Relaxed crystal structures

Ti3TaC2 (R-3m), relaxed in r2SCAN:
{"group": "R-3m", "cell": {"a": 6.19, "c": 14.503}, "sites": [["Ti", "18h", 0.1644, 0.8356, 0.0796], ["Ta", "6c", 0, 0, 0.2544], ["C", "3a", 0, 0, 0], ["C", "9e", 0.5, 0, 0]]}

Ti3Nb2C5 (C2/m), relaxed in r2SCAN:
{"group": "C2/m", "cell": {"a": 10.311, "b": 3.111, "c": 7.61, "beta": 119.63}, "sites": [["Ti", "2a", 0, 0, 0], ["Ti", "4i", 0.2039, 0, 0.8054], ["Nb", "4i", 0.4028, 0, 0.6031], ["C", "4i", 0.1997, 0, 0.2945], ["C", "4i", 0.3983, 0, 0.0973], ["C", "2c", 0, 0, 0.5]]}
